Relaxed structures from a DFT study of an O vacancy near the interface of amorphous HfO2 on amorphous InGaZnO4

They can include metastable forms and reference structures, such as a clean host or a free molecule. Learned potentials proposed many of the starting structures, and made any amorphous part.

A periodic cell (Ga20Hf40In20O159Zn20, charge +2), relaxed in HSE06:
259
Lattice="11 0 0 0 11 0 0 0 26.3517" pbc="T T T"
Zn 6.912 5.032 0.022
In 1.779 9.293 0.227
O 4.977 0.145 0.423
O 3.575 8.41 0.619
Ga 0.96 4.301 0.708
O 5.24 6.564 0.768
In 9.414 2.099 0.858
O 10.429 5.529 0.877
Zn 5.213 1.998 1.075
O 0.296 7.897 1.094
O 6.992 9.471 1.226
O 2.056 5.463 1.797
Zn 6.885 7.404 1.778
In 9.809 9.472 1.842
O 0.842 10.271 1.829
O 7.347 5.338 1.881
In 4.863 9.674 1.89
Zn 7.258 0.426 1.953
In 1.948 1.03 1.955
O 1 2.927 2.058
O 3.7 2.155 2.279
O 6.767 2.371 2.272
Ga 9.132 5.427 2.276
O 8.82 7.539 2.292
Ga 0.801 6.721 2.439
In 3.814 6.717 2.386
O 9.217 0.493 2.467
O 9.345 3.489 2.66
Zn 2.953 3.825 2.862
O 3.231 10.48 2.919
Zn 6.237 4.128 2.992
O 5.401 7.967 3.034
O 2.069 7.838 3.109
O 4.544 4.89 3.411
O 5.92 10.955 3.4
O 10.545 5.87 3.558
Ga 1.63 9.607 3.598
Zn 4.25 0.962 3.798
In 0.173 3.764 3.847
Zn 8.117 2.429 3.87
O 10.466 9.256 3.918
O 1.202 0.631 4.1
In 9.201 7.619 4.523
In 10.204 0.317 4.606
O 2.042 4.132 4.566
O 7.734 6.079 4.632
Ga 6.888 10.444 4.844
O 3.745 6.846 4.94
In 5.892 7.319 4.929
O 6.746 3.349 4.991
O 7.439 8.758 5.015
O 8.21 0.764 5.188
O 10.255 2.596 5.235
O 2.095 9.438 5.438
O 3.729 1.73 5.46
In 3.693 4.862 5.552
Ga 7.292 4.849 5.919
In 2.016 0.6 6.113
Zn 5.412 2.197 6.128
Ga 3.041 8.023 6.116
O 6.007 0.126 6.315
O 5.673 5.645 6.338
O 9.995 7.469 6.457
O 10.969 10.714 6.497
O 4.82 8.483 6.693
Zn 0.433 8.771 6.803
Ga 10.66 3.029 6.984
Ga 7.765 1.004 7.101
O 0.111 4.743 7.442
O 8.366 4.882 7.413
O 1.887 7.419 7.385
Ga 4.91 10.164 7.46
O 1.013 1.884 7.625
O 3.346 4.504 7.565
Ga 9.805 6.073 7.592
O 6.508 2.285 7.69
O 3.158 10.68 7.698
O 9.211 2.161 7.793
Zn 5.539 6.963 7.79
O 8.462 10.582 8.035
Zn 1.788 5.595 8.089
In 10.398 0.355 8.443
O 7.179 7.295 8.72
O 0.613 9.515 8.836
In 7.811 3.473 8.949
O 5.772 10.428 9.023
Zn 2.046 2.236 9.181
Ga 4.215 4.524 9.278
O 4.5 6.429 9.291
O 10.248 6.661 9.337
In 7.56 9.208 9.272
Ga 2.395 9.984 9.264
Zn 5.504 1.379 9.477
O 3.949 2.672 9.561
O 6.109 4.489 10.017
O 3.649 8.896 10.027
O 2.398 5.383 10.112
Ga 10.899 8.319 10.071
O 2.168 0.454 10.285
O 7.175 1.965 10.285
O 10.091 0.89 10.396
O 9.004 3.969 10.626
In 6.32 6.61 10.576
Ga 3.147 7.129 10.562
O 9.275 9.015 10.593
Ga 9.618 5.696 10.797
O 1.361 2.731 10.959
O 1.389 7.894 11.076
O 6.485 8.789 11.099
Ga 4.903 9.826 11.148
O 5.04 0.651 11.322
In 8.328 0.694 11.375
Zn 0.65 0.62 11.554
In 3.39 1.836 11.588
Ga 1.695 4.393 11.629
O 8.166 6.436 11.632
Zn 6.764 3.371 11.705
O 10.996 5.208 11.909
O 4.537 6.739 11.887
O 3.481 3.912 12.155
In 9.848 3.256 12.485
In 8.565 8.456 12.531
O 0.304 9.967 12.577
O 4.216 9.404 12.82
O 7.914 2.183 12.9
Ga 4.442 5.227 12.894
Ga 1.036 8.331 12.958
O 8.108 10.521 13.014
O 10.757 1.577 13.196
O 6.169 4.542 13.163
O 2.634 1.025 13.333
O 10.375 7.489 13.339
O 2.002 6.715 13.464
Zn 5.519 8.273 13.537
O 1.159 3.926 13.597
Zn 7.746 5.821 13.71
O 7.23 7.664 13.859
Zn 10.231 10.733 13.923
O 9.384 4.626 13.996
Hf 0.221 5.74 14.12
Zn 3.233 10.323 14.156
Hf 1.413 2.128 14.456
Hf 7.403 0.992 14.627
O 4.245 5.53 14.722
O 1.805 8.851 14.775
O 5.642 2.272 15.082
Hf 2.971 7.142 15.278
Hf 5.667 4.255 15.387
O 4.698 8.223 15.364
O 8.941 10.912 15.387
O 0.633 0.324 15.524
O 8.426 2.384 15.716
O 7.341 5.213 15.659
O 6.064 10.832 15.718
O 2.86 2.631 15.838
O 1.635 5.673 15.845
O 0.096 2.811 15.944
O 10.198 6.043 15.908
O 3.298 10.75 16.063
Hf 9.169 4.306 16.181
Hf 9.983 1.179 16.55
Hf 4.492 1.26 16.505
Hf 1.266 9.734 16.705
Hf 5.839 9.048 16.794
O 7.497 7.985 17.043
O 2.358 7.856 17.153
O 5.408 4.338 17.334
O 10.752 8.266 17.256
Hf 1.744 3.366 17.46
Hf 0.573 6.413 17.452
O 10.863 4.367 17.654
O 10.432 10.62 17.828
O 5.062 7.427 17.919
O 5.844 1.486 18.019
O 8.306 4.684 17.962
O 3.453 2.275 18.233
Hf 6.738 6.139 18.166
Hf 8.983 8.738 18.237
O 9.315 2.024 18.291
O 2.209 10.24 18.355
O 5.04 9.937 18.491
O 7.886 10.392 18.524
O 0.998 1.991 18.645
O 2.06 5.164 18.561
Hf 3.496 8.496 18.977
Hf 5.221 3.233 19.102
Hf 9.811 3.797 19.294
O 10.515 6.122 19.386
O 8.067 7.202 19.378
Hf 9.698 0.478 19.592
Hf 2.517 0.837 19.626
Hf 6.293 0.266 19.689
O 5.798 5.318 19.694
O 1.588 7.772 19.703
O 6.772 2.498 20.213
O 9.692 9.157 20.182
O 4.518 1.202 20.328
Hf 1.346 5.765 20.386
O 8.553 4.702 20.535
O 0.517 0.185 20.573
O 4.222 7.582 20.624
O 2.966 9.896 20.628
O 4.102 3.789 20.669
O 0.399 4.029 20.735
O 9.664 2.238 20.807
O 8.101 0.304 20.851
Hf 9.21 6.519 21.015
Hf 0.873 9.149 21.094
O 2.247 1.958 21.356
O 6.135 9.787 21.374
Hf 4.663 5.671 21.477
Hf 7.588 3.414 21.812
O 0.125 6.945 21.816
Hf 0.376 2.226 21.876
O 2.537 5.906 21.984
Hf 8.26 9.678 21.956
Hf 4.12 2.225 22.186
O 8.003 7.7 22.217
Hf 4.276 9.167 22.184
O 6.46 5.084 22.259
O 10.359 9.516 22.522
O 2.126 8.599 22.611
O 4.092 0.163 22.777
O 6.098 2.433 22.917
O 8.846 5.342 22.906
O 4.04 4.189 23.014
O 5.121 7.25 23.01
O 0.561 0.771 23.443
O 8.606 2.72 23.465
Hf 1.556 6.886 23.457
O 0.328 3.336 23.554
Hf 7.091 6.492 23.623
O 8.456 10.386 23.869
O 3.251 2.088 24.205
O 3.999 9.226 24.444
Hf 10.437 10.287 24.385
O 6.135 0.276 24.54
Hf 9.648 4.301 24.451
O 0.067 5.969 24.6
Hf 7.045 2.108 24.731
Hf 4.099 0.207 24.825
O 3.037 6.237 24.79
Hf 3.959 4.188 24.897
O 5.69 5.509 24.896
O 0.601 8.578 24.914
Hf 1.155 1.976 25.009
O 6.583 8.18 24.965
O 8.46 6.21 25.297
Hf 4.634 7.425 25.322
Hf 7.296 9.952 25.611
O 5.438 2.965 25.735
O 8.173 3.57 25.8
O 10.699 0.727 25.868
O 2.266 3.649 25.924
Hf 10.148 7.175 25.91
O 2.309 0.367 26.018
O 10.753 3.241 26.018
O 9.287 9.171 26.022
O 7.872 0.917 26.318

A periodic cell (Ga20Hf40In20O159Zn20), relaxed in HSE06:
259
Lattice="11 0 0 0 11 0 0 0 26.3517" pbc="T T T"
O 7.936 1.182 0.022
In 1.753 9.307 0.261
O 5.285 0.04 0.429
O 4.336 5.639 0.403
O 3.479 8.249 0.622
Ga 0.808 4.336 0.708
O 10.346 5.601 0.841
Zn 5.259 2.004 1.002
In 9.631 2.1 0.959
O 0.208 7.952 1.134
Zn 6.87 7.526 1.382
O 7.713 9.871 1.438
O 7.147 5.397 1.716
In 4.926 9.514 1.797
In 1.895 1.021 1.89
In 9.709 9.467 1.873
O 0.764 10.269 1.87
O 0.718 2.804 1.957
O 1.817 5.344 1.978
Zn 7.297 0.612 2.131
O 3.646 2.134 2.171
Ga 8.963 5.54 2.194
In 3.66 6.555 2.172
O 8.694 7.463 2.269
O 6.58 2.392 2.402
Ga 0.676 6.772 2.489
O 9.237 3.696 2.631
O 9.254 0.918 2.719
O 5.323 7.686 2.819
O 3.267 10.428 2.763
Zn 2.95 3.751 2.901
Zn 6.211 4.195 2.972
O 2.034 7.821 3.089
O 5.891 10.805 3.41
O 4.487 4.854 3.487
O 10.45 5.955 3.612
Ga 1.733 9.614 3.558
Zn 4.277 0.917 3.68
In 0.084 3.863 3.775
Zn 8.214 2.461 3.879
O 10.229 9.271 3.929
O 1.25 0.569 4.09
In 9.067 7.578 4.513
In 10.211 0.327 4.601
O 1.968 3.971 4.572
O 7.656 5.95 4.551
In 5.768 7.127 4.752
Ga 6.849 10.335 4.882
O 6.806 3.248 5.042
O 3.646 6.788 5.01
O 7.252 8.6 5.036
O 10.202 2.632 5.179
O 8.194 0.615 5.271
O 3.763 1.686 5.374
O 2.099 9.419 5.415
In 3.604 4.794 5.56
Ga 7.26 4.79 5.918
In 2.041 0.599 6.081
Zn 5.457 2.123 6.058
Ga 2.994 8.001 6.162
O 5.974 0.062 6.348
O 5.63 5.569 6.329
O 9.903 7.479 6.458
O 10.982 10.717 6.499
O 4.734 8.452 6.759
Zn 0.363 8.77 6.765
Ga 10.64 3.032 6.929
Ga 7.748 0.949 7.102
O 0.067 4.746 7.422
O 8.329 4.875 7.42
O 1.791 7.433 7.41
Ga 4.871 10.124 7.489
O 1.007 1.904 7.586
O 3.264 4.487 7.581
Ga 9.759 6.074 7.584
O 6.483 2.223 7.71
Zn 5.551 6.94 7.73
O 3.133 10.705 7.709
O 9.206 2.149 7.767
Zn 1.729 5.605 8.101
O 8.46 10.578 8.103
In 10.401 0.372 8.436
O 7.175 7.272 8.707
O 0.582 9.527 8.849
In 7.806 3.438 8.934
O 5.743 10.395 9.057
Zn 2.032 2.252 9.15
Ga 4.197 4.521 9.258
O 4.501 6.417 9.266
O 10.24 6.651 9.331
In 7.551 9.179 9.28
Ga 2.363 9.985 9.258
Zn 5.505 1.377 9.451
O 3.937 2.671 9.549
O 6.102 4.466 10.005
O 3.623 8.893 10.01
O 2.384 5.393 10.113
Ga 10.889 8.31 10.066
O 2.15 0.46 10.278
O 7.177 1.946 10.294
O 10.091 0.9 10.398
Ga 3.147 7.126 10.545
O 9.007 3.95 10.611
In 6.316 6.583 10.553
O 9.268 8.999 10.607
Ga 9.612 5.677 10.784
O 1.355 2.745 10.937
O 1.381 7.892 11.071
O 6.474 8.763 11.097
Ga 4.907 9.832 11.101
O 5.031 0.66 11.303
In 8.332 0.669 11.377
Zn 0.645 0.613 11.553
In 3.379 1.836 11.565
Ga 1.694 4.397 11.627
O 8.162 6.417 11.617
Zn 6.763 3.348 11.699
O 10.989 5.203 11.903
O 4.536 6.727 11.873
O 3.48 3.91 12.145
In 9.854 3.242 12.475
In 8.575 8.44 12.542
O 0.296 9.961 12.575
O 4.229 9.413 12.785
O 7.93 2.17 12.899
Ga 4.448 5.217 12.888
Ga 1.045 8.33 12.953
O 8.106 10.507 13.023
O 6.169 4.522 13.15
O 10.778 1.574 13.195
O 2.645 1.028 13.324
O 10.383 7.487 13.344
O 2.003 6.71 13.45
Zn 5.52 8.259 13.489
O 1.169 3.923 13.589
Zn 7.743 5.793 13.699
O 7.223 7.633 13.833
O 9.389 4.614 13.986
Zn 10.27 10.732 13.952
Hf 0.225 5.734 14.117
Zn 3.268 10.329 14.144
Hf 1.433 2.129 14.462
Hf 7.432 0.985 14.638
O 4.249 5.525 14.713
O 1.842 8.865 14.744
O 5.664 2.272 15.091
Hf 2.982 7.152 15.264
O 4.713 8.215 15.325
Hf 5.662 4.251 15.404
O 8.973 10.907 15.4
O 0.67 0.327 15.523
O 8.449 2.373 15.72
O 7.341 5.2 15.651
O 6.096 10.846 15.728
O 2.881 2.625 15.845
O 1.643 5.678 15.822
O 0.113 2.804 15.937
O 10.201 6.03 15.898
O 3.359 10.742 16.055
Hf 9.18 4.293 16.184
Hf 4.523 1.272 16.529
Hf 10.014 1.177 16.582
Hf 1.312 9.745 16.71
Hf 5.831 9.054 16.775
O 7.514 8.081 16.942
O 2.397 7.87 17.135
O 10.8 8.278 17.134
O 5.393 4.306 17.343
Hf 0.589 6.424 17.431
Hf 1.759 3.364 17.47
O 10.876 4.357 17.643
O 10.466 10.619 17.833
O 8.304 4.657 17.946
O 5.089 7.427 17.915
O 5.843 1.481 18.049
Hf 9.042 8.782 18.144
Hf 6.735 6.129 18.171
O 9.333 2.004 18.301
O 3.469 2.297 18.259
O 2.254 10.278 18.348
O 2.094 5.163 18.543
O 5.105 9.937 18.526
O 1.032 1.99 18.645
O 7.962 10.431 18.59
Hf 3.537 8.523 19.011
Hf 5.213 3.227 19.153
O 8.1 7.222 19.217
Hf 9.818 3.809 19.295
O 10.582 6.149 19.316
Hf 9.651 0.447 19.649
Hf 2.547 0.861 19.677
O 5.83 5.307 19.709
O 1.665 7.79 19.69
Hf 6.304 0.268 19.755
O 9.982 8.938 19.979
O 6.838 2.523 20.168
O 4.55 1.288 20.375
Hf 1.372 5.784 20.359
O 8.618 4.815 20.51
O 0.502 0.188 20.604
O 2.985 9.943 20.613
O 0.413 4.052 20.713
O 4.258 7.62 20.653
O 9.684 2.231 20.751
O 4.158 3.842 20.785
Hf 9.249 6.727 20.905
O 8.104 0.176 20.955
Hf 0.792 9.143 21.03
O 2.259 2.013 21.379
O 5.979 9.943 21.461
Hf 4.664 5.737 21.588
Hf 7.537 3.584 21.727
O 0.161 7.044 21.744
Hf 0.369 2.261 21.867
O 7.928 7.875 21.915
O 2.538 5.948 21.97
Hf 4.18 9.233 22.244
Hf 4.114 2.351 22.309
O 6.503 5.241 22.287
Hf 7.872 9.817 22.437
O 2.076 8.709 22.604
O 10.071 9.565 22.576
O 8.941 5.64 22.819
O 4.014 0.239 22.85
O 6.146 2.491 22.858
O 5.056 7.384 23.068
O 8.714 2.899 23.232
O 4.128 4.303 23.201
O 0.602 0.831 23.44
Hf 1.518 6.977 23.422
O 0.399 3.403 23.518
Hf 7.243 6.75 23.561
O 8.527 0.079 24.059
O 7.127 8.796 24.202
O 3.261 2.147 24.313
Hf 9.663 4.463 24.326
Hf 10.441 10.396 24.369
O 6.138 0.408 24.541
O 4.037 9.272 24.509
Hf 7.281 2.121 24.572
O 0.106 6.03 24.578
O 2.959 6.355 24.682
Hf 4.148 0.251 24.864
O 5.897 5.905 24.896
O 0.654 8.628 24.896
Hf 1.173 2.072 24.986
Hf 3.937 4.303 25.16
O 8.521 6.425 25.187
Hf 4.542 7.392 25.278
O 8.124 3.776 25.48
O 5.531 3.078 25.734
Hf 10.17 7.287 25.849
Hf 7.358 10.184 25.755
O 10.844 0.78 25.931
O 10.662 3.32 25.912
O 9.339 9.255 25.861
O 2.182 3.703 25.983
O 2.42 0.359 26.118
Zn 6.731 4.85 26.294

A periodic cell (Ga20Hf40In20O159Zn20, charge +1, net moment 1 μB), relaxed in HSE06:
259
Lattice="11 0 0 0 11 0 0 0 26.3517" pbc="T T T"
O 7.803 0.99 0.181
In 1.751 9.295 0.183
O 6.178 8.515 0.265
O 5.205 0.039 0.38
O 4.389 5.744 0.433
O 3.467 8.279 0.641
Ga 0.836 4.344 0.708
Zn 5.157 2.003 0.899
In 9.609 2.094 0.908
O 10.293 5.556 0.854
O 0.25 7.905 1.124
Zn 6.892 7.298 1.63
O 7.192 5.319 1.734
In 4.831 9.542 1.792
In 1.866 1.038 1.939
O 0.647 2.801 1.941
In 9.851 9.504 1.876
O 0.909 10.21 1.88
O 3.543 2.207 2.029
O 1.805 5.346 1.993
Zn 7.351 0.809 2.131
Ga 8.997 5.459 2.245
In 3.659 6.549 2.225
O 8.719 7.557 2.218
O 9.289 0.532 2.503
Ga 0.698 6.785 2.522
O 6.175 2.266 2.571
O 9.154 3.545 2.678
O 5.341 7.722 2.803
Zn 2.998 3.765 2.934
O 3.37 10.546 2.866
Zn 6.239 4.136 3.063
O 2.075 7.818 3.108
O 6.16 10.646 3.169
Zn 4.544 1.136 3.515
O 4.511 4.888 3.48
O 10.419 5.915 3.573
Ga 1.855 9.628 3.565
In 0.139 3.836 3.766
O 10.31 9.195 3.932
O 1.228 0.611 4.068
Zn 8.384 2.575 4.269
O 7.667 5.993 4.51
In 9.097 7.581 4.545
In 10.246 0.222 4.603
O 1.999 3.999 4.583
In 5.764 7.221 4.793
Ga 6.922 10.364 4.801
O 3.662 6.817 4.983
O 7.305 8.632 5.038
O 6.799 3.356 5.051
O 8.244 0.691 5.201
O 3.833 1.726 5.248
O 10.207 2.675 5.194
O 2.183 9.474 5.4
In 3.645 4.822 5.579
Ga 7.273 4.896 5.944
In 2.116 0.645 6.033
Zn 5.442 2.184 6.083
O 6.013 0.097 6.232
Ga 3.02 8.028 6.154
O 5.651 5.662 6.336
O 9.937 7.477 6.471
O 0.031 10.706 6.491
O 4.784 8.48 6.704
Zn 0.385 8.773 6.819
Ga 10.672 3.054 6.963
Ga 7.76 0.949 7.1
O 8.356 4.897 7.426
O 1.829 7.452 7.399
Ga 4.925 10.166 7.419
O 0.099 4.764 7.45
O 1.045 1.916 7.561
O 3.302 4.509 7.593
Ga 9.789 6.09 7.62
O 6.504 2.228 7.69
O 3.189 10.744 7.68
O 9.222 2.158 7.756
Zn 5.561 7 7.77
O 8.507 10.555 8.024
Zn 1.763 5.624 8.122
In 10.43 0.377 8.424
O 7.206 7.289 8.718
In 7.817 3.45 8.938
O 0.622 9.537 8.851
O 5.809 10.431 8.972
Zn 2.052 2.267 9.146
Ga 2.412 10.017 9.232
Ga 4.221 4.538 9.28
O 4.517 6.444 9.284
In 7.58 9.205 9.271
Zn 5.511 1.375 9.45
O 10.271 6.675 9.354
O 3.957 2.683 9.554
O 6.116 4.486 10.016
O 3.653 8.918 10.009
O 2.408 5.408 10.126
Ga 10.919 8.34 10.089
O 2.164 0.477 10.264
O 7.181 1.958 10.289
O 10.094 0.905 10.383
O 9.015 3.967 10.617
In 6.338 6.606 10.565
Ga 3.166 7.149 10.561
O 9.287 9.024 10.611
Ga 9.629 5.694 10.797
O 1.369 2.753 10.937
O 1.41 7.908 11.09
O 6.488 8.793 11.088
Ga 4.909 9.828 11.139
O 5.037 0.65 11.289
In 8.335 0.676 11.373
Zn 0.65 0.623 11.539
In 3.391 1.842 11.564
Ga 1.708 4.404 11.631
O 8.179 6.435 11.63
Zn 6.772 3.364 11.701
O 0.002 5.207 11.916
O 4.556 6.745 11.891
O 3.495 3.917 12.149
In 9.854 3.251 12.477
In 8.586 8.454 12.544
O 0.319 9.977 12.581
O 4.231 9.41 12.812
O 7.93 2.177 12.9
Ga 4.46 5.226 12.892
Ga 1.058 8.342 12.966
O 8.13 10.521 13.031
O 10.785 1.583 13.194
O 6.183 4.533 13.167
O 2.665 1.04 13.332
O 10.396 7.497 13.349
O 2.012 6.718 13.466
Zn 5.525 8.253 13.51
O 1.183 3.931 13.599
Zn 7.755 5.81 13.709
O 7.237 7.649 13.842
Zn 10.261 10.743 13.939
O 9.392 4.621 13.996
Hf 0.233 5.74 14.119
Zn 3.263 10.338 14.155
Hf 1.435 2.134 14.457
Hf 7.436 0.993 14.64
O 4.255 5.527 14.72
O 1.846 8.868 14.764
O 5.667 2.277 15.094
Hf 2.988 7.148 15.274
O 4.718 8.213 15.344
Hf 5.672 4.257 15.401
O 8.974 10.915 15.407
O 0.67 0.329 15.533
O 8.453 2.383 15.725
O 7.343 5.221 15.677
O 6.095 10.854 15.735
O 1.65 5.677 15.836
O 2.881 2.623 15.854
O 0.122 2.805 15.946
O 10.207 6.038 15.905
O 3.359 10.74 16.071
Hf 9.181 4.302 16.186
Hf 4.518 1.278 16.525
Hf 10.015 1.18 16.583
Hf 1.312 9.748 16.711
Hf 5.829 9.066 16.781
O 7.51 8.089 16.949
O 10.802 8.283 17.149
O 2.399 7.869 17.152
O 5.393 4.313 17.346
Hf 0.591 6.427 17.432
Hf 1.754 3.363 17.47
O 10.875 4.361 17.647
O 10.455 10.624 17.849
O 5.087 7.435 17.932
O 8.307 4.652 17.962
O 5.833 1.489 18.054
Hf 9.039 8.784 18.146
Hf 6.731 6.13 18.16
O 9.331 2.01 18.309
O 3.459 2.3 18.268
O 2.248 10.275 18.362
O 5.088 9.942 18.537
O 2.096 5.16 18.553
O 7.952 10.427 18.601
O 1.025 1.994 18.664
Hf 3.528 8.518 19.005
Hf 5.199 3.237 19.145
O 8.113 7.21 19.203
Hf 9.811 3.819 19.292
O 10.587 6.14 19.326
Hf 9.639 0.459 19.647
Hf 6.285 0.271 19.747
Hf 2.531 0.862 19.677
O 5.821 5.313 19.71
O 1.658 7.785 19.706
O 9.971 8.925 20.005
O 6.813 2.523 20.175
O 4.531 1.288 20.383
Hf 1.373 5.777 20.36
O 8.623 4.817 20.538
O 0.479 0.193 20.626
O 2.947 9.924 20.635
O 0.411 4.047 20.72
O 4.237 7.615 20.671
O 9.65 2.249 20.772
O 4.144 3.846 20.789
O 8.083 0.2 20.95
Hf 9.255 6.73 20.894
Hf 0.797 9.136 21.04
O 2.247 2.009 21.394
O 5.964 9.931 21.45
Hf 4.665 5.732 21.584
Hf 7.545 3.559 21.716
O 0.154 7.046 21.758
Hf 0.353 2.268 21.859
O 7.899 7.849 21.876
O 2.525 5.935 21.993
Hf 4.174 9.217 22.232
Hf 4.102 2.352 22.297
O 6.505 5.214 22.283
Hf 7.888 9.798 22.384
O 10.013 9.594 22.614
O 2.042 8.695 22.656
O 3.977 0.23 22.823
O 6.151 2.474 22.883
O 8.949 5.651 22.868
O 5.092 7.378 23.081
O 4.137 4.31 23.209
O 8.686 2.915 23.271
Hf 1.503 6.949 23.429
O 0.537 0.84 23.471
O 0.387 3.421 23.513
Hf 7.235 6.717 23.53
O 8.458 0.127 24.089
O 7.2 8.786 24.121
O 3.236 2.144 24.288
Hf 9.675 4.437 24.36
Hf 10.366 10.46 24.402
O 6.075 0.375 24.485
O 4.014 9.266 24.495
Hf 7.263 2.054 24.555
O 0.065 6.068 24.642
O 2.972 6.4 24.7
Hf 4.07 0.25 24.825
O 5.894 5.872 24.907
Hf 1.192 2.089 24.991
O 0.469 8.696 24.951
Hf 3.974 4.382 25.161
O 8.447 6.343 25.256
Hf 4.59 7.432 25.319
O 8.222 3.581 25.625
O 5.556 3.095 25.703
Hf 7.152 10.102 25.669
O 10.723 3.332 25.904
Hf 10.074 7.271 25.926
O 10.794 0.806 25.956
O 2.218 3.749 25.966
O 2.355 0.359 26.059
O 9.143 9.315 26.148
Zn 6.843 4.815 26.242
